Relaxed structures from a DFT study of these cases:
- methoxo(methyl)bis(methylcyclopentadienyl)hafnium adsorbed on bare Cu(111)
- the reaction Hf(MeCp)2Me(OMe) → Hf(MeCp)2(OMe)* + Me* (Hf(MeCp)2Me(OMe) = methoxo(methyl)bis(methylcyclopentadienyl)hafnium) on bare Cu(111)
- the reaction Hf(MeCp)2Me(OMe) → C14H19HfO* + H* (by C-H scission; Hf(MeCp)2Me(OMe) = methoxo(methyl)bis(methylcyclopentadienyl)hafnium) on bare Cu(111)

They can include metastable forms and reference structures, such as a clean host or a free molecule. Learned potentials proposed many of the starting structures, and made any amorphous part.

A slab (C14Cu108H20HfO), relaxed in r2SCAN+rVV10 with the first 54 atoms held:
144
Lattice="13.0813 0 0 -6.5407 11.3288 0 0 0 30" pbc="T T F"
Cu 2.907 0 6
Cu 7.267 0 6
Cu 11.628 0 6
Cu 0.727 1.259 6
Cu 5.087 1.259 6
Cu 9.448 1.259 6
Cu -1.454 2.518 6
Cu 2.907 2.518 6
Cu 7.267 2.518 6
Cu 0.727 3.776 6
Cu 5.087 3.776 6
Cu 9.448 3.776 6
Cu -1.454 5.035 6
Cu 2.907 5.035 6
Cu 7.267 5.035 6
Cu -3.634 6.294 6
Cu 0.727 6.294 6
Cu 5.087 6.294 6
Cu -1.454 7.552 6
Cu 2.907 7.552 6
Cu 7.267 7.552 6
Cu -3.634 8.811 6
Cu 0.727 8.811 6
Cu 5.087 8.811 6
Cu -5.814 10.07 6
Cu -1.454 10.07 6
Cu 2.907 10.07 6
Cu 1.454 0 8.056
Cu 5.814 0 8.056
Cu 10.174 0 8.056
Cu -0.727 1.259 8.056
Cu 3.634 1.259 8.056
Cu 7.994 1.259 8.056
Cu 1.454 2.518 8.056
Cu 5.814 2.518 8.056
Cu 10.174 2.518 8.056
Cu -0.727 3.776 8.056
Cu 3.634 3.776 8.056
Cu 7.994 3.776 8.056
Cu -2.907 5.035 8.056
Cu 1.454 5.035 8.056
Cu 5.814 5.035 8.056
Cu -0.727 6.294 8.056
Cu 3.634 6.294 8.056
Cu 7.994 6.294 8.056
Cu -2.907 7.552 8.056
Cu 1.454 7.552 8.056
Cu 5.814 7.552 8.056
Cu -5.087 8.811 8.056
Cu -0.727 8.811 8.056
Cu 3.634 8.811 8.056
Cu -2.907 10.07 8.056
Cu 1.454 10.07 8.056
Cu 5.814 10.07 8.056
Cu 8.725 0.011 10.112
Cu 2.186 1.258 10.091
Cu 6.548 1.267 10.113
Cu 10.885 1.261 10.108
Cu 0.004 2.523 10.084
Cu 4.362 2.518 10.093
Cu 8.723 2.519 10.098
Cu -2.19 3.794 10.127
Cu 2.178 3.777 10.098
Cu 6.547 3.763 10.115
Cu -0.008 5.038 10.118
Cu 4.363 5.037 10.088
Cu 8.723 5.017 10.111
Cu -2.178 6.287 10.107
Cu 2.162 6.29 10.12
Cu 6.539 6.294 10.087
Cu -0.001 7.538 10.121
Cu 8.721 7.543 10.092
Cu 4.361 7.552 10.093
Cu -2.175 8.79 10.106
Cu 2.179 8.81 10.086
Cu 6.542 8.811 10.099
Cu -4.363 10.073 10.087
Cu -0.001 10.065 10.08
Cu 4.36 10.067 10.094
Cu -2.182 11.326 10.087
Cu 6.539 11.326 10.087
Cu 0.737 1.244 12.107
Cu 5.079 1.256 12.128
Cu -1.42 2.518 12.078
Cu 2.911 2.512 12.127
Cu 0.737 3.783 12.131
Cu 5.082 3.773 12.132
Cu 2.923 5.025 12.119
Cu 7.241 5.067 12.118
Cu 5.083 6.296 12.13
Cu 9.441 6.278 12.125
Cu 2.914 7.563 12.11
Cu 7.264 7.556 12.136
Cu -3.655 8.813 12.096
Cu 0.731 8.81 12.117
Cu 5.089 8.812 12.136
Cu -1.459 10.071 12.106
Cu 2.91 10.069 12.128
Cu 7.263 10.07 12.135
Cu -3.633 11.325 12.131
Cu 0.704 11.291 12.113
Cu 5.087 11.325 12.122
Cu 9.434 1.269 12.193
Cu 7.275 2.512 12.191
Cu 9.435 3.768 12.202
Cu 0.721 6.281 12.233
Cu -1.446 7.524 12.173
Cu -1.446 5.045 12.265
C 8.682 2.495 13.874
H -2.209 8.378 14.06
H 9.194 1.623 14.311
H 7.663 2.486 14.291
H 11.515 2.525 14.271
H 9.172 3.389 14.29
H 1.093 2.915 14.448
H 2.551 7.705 14.593
H 3.121 6.043 14.832
H 0.496 9.059 14.752
O 1.079 6.298 14.871
H 9.268 6.434 14.986
C -2.033 7.785 14.952
C -1.049 3.039 15.072
Hf -0.695 5.583 15.074
C 2.364 6.772 15.144
C 0.353 3.224 15.176
C -2.915 6.792 15.471
C 0.069 9.045 15.761
C -1.006 8.023 15.884
H -0.338 10.043 15.946
C -1.648 3.556 16.232
H 2.736 4.159 16.193
H 2.481 6.974 16.214
C 0.632 3.832 16.417
H 10.378 3.546 16.457
H 0.874 8.871 16.475
C -2.423 6.411 16.724
C 1.985 4.1 16.98
C -1.211 7.124 16.958
C -0.608 4.066 17.057
H -2.868 5.689 17.388
H 2.012 5.026 17.556
H 2.274 3.288 17.653
H -0.595 7.059 17.845
H -0.729 4.502 18.038

A slab (C14Cu108H20HfO), relaxed in r2SCAN+rVV10 with the first 54 atoms held:
144
Lattice="13.0813 0 0 -6.5407 11.3288 0 0 0 30" pbc="T T F"
Cu 2.907 0 6
Cu 7.267 0 6
Cu 11.628 0 6
Cu 0.727 1.259 6
Cu 5.087 1.259 6
Cu 9.448 1.259 6
Cu -1.454 2.518 6
Cu 2.907 2.518 6
Cu 7.267 2.518 6
Cu 0.727 3.776 6
Cu 5.087 3.776 6
Cu 9.448 3.776 6
Cu -1.454 5.035 6
Cu 2.907 5.035 6
Cu 7.267 5.035 6
Cu -3.634 6.294 6
Cu 0.727 6.294 6
Cu 5.087 6.294 6
Cu -1.454 7.552 6
Cu 2.907 7.552 6
Cu 7.267 7.552 6
Cu -3.634 8.811 6
Cu 0.727 8.811 6
Cu 5.087 8.811 6
Cu -5.814 10.07 6
Cu -1.454 10.07 6
Cu 2.907 10.07 6
Cu 1.454 0 8.056
Cu 5.814 0 8.056
Cu 10.174 0 8.056
Cu -0.727 1.259 8.056
Cu 3.634 1.259 8.056
Cu 7.994 1.259 8.056
Cu 1.454 2.518 8.056
Cu 5.814 2.518 8.056
Cu 10.174 2.518 8.056
Cu -0.727 3.776 8.056
Cu 3.634 3.776 8.056
Cu 7.994 3.776 8.056
Cu -2.907 5.035 8.056
Cu 1.454 5.035 8.056
Cu 5.814 5.035 8.056
Cu -0.727 6.294 8.056
Cu 3.634 6.294 8.056
Cu 7.994 6.294 8.056
Cu -2.907 7.552 8.056
Cu 1.454 7.552 8.056
Cu 5.814 7.552 8.056
Cu -5.087 8.811 8.056
Cu -0.727 8.811 8.056
Cu 3.634 8.811 8.056
Cu -2.907 10.07 8.056
Cu 1.454 10.07 8.056
Cu 5.814 10.07 8.056
Cu 4.357 0 10.089
Cu 8.726 0.002 10.105
Cu 13.069 0.008 10.108
Cu 2.18 1.261 10.093
Cu 6.538 1.255 10.089
Cu 10.897 1.253 10.066
Cu -0.008 2.513 10.1
Cu 4.364 2.516 10.095
Cu 8.728 2.516 10.12
Cu 2.188 3.775 10.092
Cu 6.55 3.785 10.111
Cu 10.89 3.765 10.11
Cu 0.001 5.032 10.085
Cu 4.361 5.033 10.093
Cu 8.723 5.038 10.1
Cu -2.192 6.304 10.149
Cu 2.182 6.292 10.094
Cu 6.545 6.283 10.104
Cu -4.348 7.535 10.118
Cu -0.025 7.545 10.131
Cu 4.361 7.552 10.09
Cu -2.173 8.793 10.125
Cu 2.181 8.805 10.087
Cu 6.539 8.815 10.082
Cu -4.361 10.072 10.084
Cu 0 10.065 10.089
Cu 4.359 10.08 10.11
Cu 2.91 0.001 12.13
Cu 7.271 0 12.127
Cu 0.756 1.257 12.133
Cu 5.08 1.261 12.138
Cu 2.916 2.519 12.137
Cu 7.246 2.484 12.119
Cu 0.742 3.761 12.117
Cu 5.084 3.776 12.133
Cu 9.425 3.781 12.147
Cu -1.407 5.003 12.097
Cu 2.911 5.028 12.133
Cu 0.746 6.283 12.122
Cu 5.076 6.295 12.127
Cu 2.908 7.546 12.132
Cu 7.24 7.585 12.09
Cu -3.653 8.834 12.106
Cu 0.738 8.817 12.109
Cu 5.08 8.813 12.128
Cu 2.896 10.046 12.133
Cu -5.821 10.082 12.123
Cu -1.449 10.1 12.103
Cu 9.454 1.243 12.176
Cu 11.634 2.487 12.153
Cu 7.254 5.034 12.182
Cu 9.432 6.285 12.247
Cu 5.083 11.325 12.184
Cu -1.468 7.544 12.274
H 10.902 1.263 13.126
C 8.88 5.165 13.829
H 9.243 4.137 14.037
H 7.82 5.17 14.154
H 7.193 7.478 14.417
O -1.705 7.606 14.372
H -1.163 3.911 14.457
H 0.035 8.72 14.499
H 0.548 6.318 14.558
H -4.091 9.426 14.791
H -1.466 9.63 14.763
C -0.965 8.67 14.948
C 7.818 7.605 15.293
C -1.461 4.402 15.377
Hf -3.047 6.42 15.37
C -4.324 8.637 15.496
H 1.343 5.189 15.64
C 0.579 5.969 15.598
H 9.775 3.287 15.957
C -0.735 5.421 16.031
H -0.849 8.528 16.026
C 10.494 4.063 16.172
H 0.904 6.799 16.226
C 7.815 6.777 16.44
H 7.205 5.898 16.589
C -3.74 8.468 16.776
H -2.432 10.174 16.825
C -1.466 5.774 17.191
C -2.59 4.902 17.296
C 8.749 7.315 17.352
C -2.856 9.433 17.499
H -1.17 6.52 17.917
H -2.037 8.939 18.026
H 9.777 4.871 18.102
H -3.443 9.969 18.249
H 8.961 6.946 18.343
